Relaxed surfaces of ZnSe (F-43m)

Miller indices refer to the conventional cell with roughly a = 5.6 Å. A slab's termination, or an adsorbate's site, needn't be the most stable one. Unless it was free, the lattice is the bulk crystal's, which may come from another functional.

A (110) slab (8 Se and 8 Zn atoms), relaxed in r2SCAN+rVV10:
16
Lattice="3.9922 0 0 0 5.6458 0 0 0 27.9127" pbc="T T F"
Se 1.996 1.454 6.81
Zn 0 0.342 7.47
Zn 1.996 2.737 8.868
Se 0 4.158 9.007
Se 1.996 1.363 10.935
Zn 0 5.589 11.007
Zn 1.996 2.763 12.931
Se 0 4.174 12.984
Se 1.996 1.351 14.929
Zn 0 5.586 14.981
Zn 1.996 2.766 16.905
Se 0 4.186 16.978
Se 1.996 1.336 18.905
Zn 0 5.56 19.045
Zn 1.996 3.165 20.442
Se 0 4.277 21.103

A (100) slab (12 Se and 12 Zn atoms), relaxed in r2SCAN+rVV10:
24
Lattice="5.6458 0 0 0 5.6458 0 0 0 30.8774" pbc="T T F"
Zn 0 0 8.19
Se 1.584 1.584 8.321
Se 4.062 4.062 8.321
Zn 2.823 0 9.783
Zn 0 2.823 9.783
Se 4.248 1.398 11.214
Se 1.398 4.248 11.214
Zn 0 0 12.641
Zn 2.823 2.823 12.602
Se 1.419 1.419 14.031
Se 4.227 4.227 14.031
Zn 2.823 0 15.439
Zn 0 2.823 15.439
Se 4.242 1.404 16.847
Se 1.404 4.242 16.847
Zn 2.823 2.823 18.236
Zn 0 0 18.275
Se 1.425 1.425 19.663
Se 4.221 4.221 19.663
Zn 2.823 0 21.094
Zn 0 2.823 21.094
Se 4.406 1.239 22.556
Se 1.239 4.406 22.556
Zn 2.823 2.823 22.688

A (110) slab (11 Se and 11 Zn atoms), relaxed in r2SCAN+rVV10 with the first 6 atoms held:
22
Lattice="3.9922 0 0 0 5.6458 0 0 0 33.901" pbc="T T F"
Zn 0 0 14.954
Se 1.996 1.411 14.954
Zn 1.996 2.823 16.95
Se 0 4.234 16.95
Zn 0 0 18.947
Se 1.996 1.411 18.947
Se 1.996 1.514 6.812
Zn 0 0.4 7.466
Zn 1.996 2.794 8.873
Se 0 4.216 9.002
Se 1.996 1.419 10.94
Zn 0 5.643 11.002
Zn 1.996 2.811 12.947
Se 0 4.224 12.974
Se 0 4.224 20.927
Zn 1.996 2.811 20.954
Zn 0 5.643 22.899
Se 1.996 1.419 22.961
Se 0 4.216 24.899
Zn 1.996 2.794 25.027
Zn 0 0.4 26.435
Se 1.996 1.514 27.089
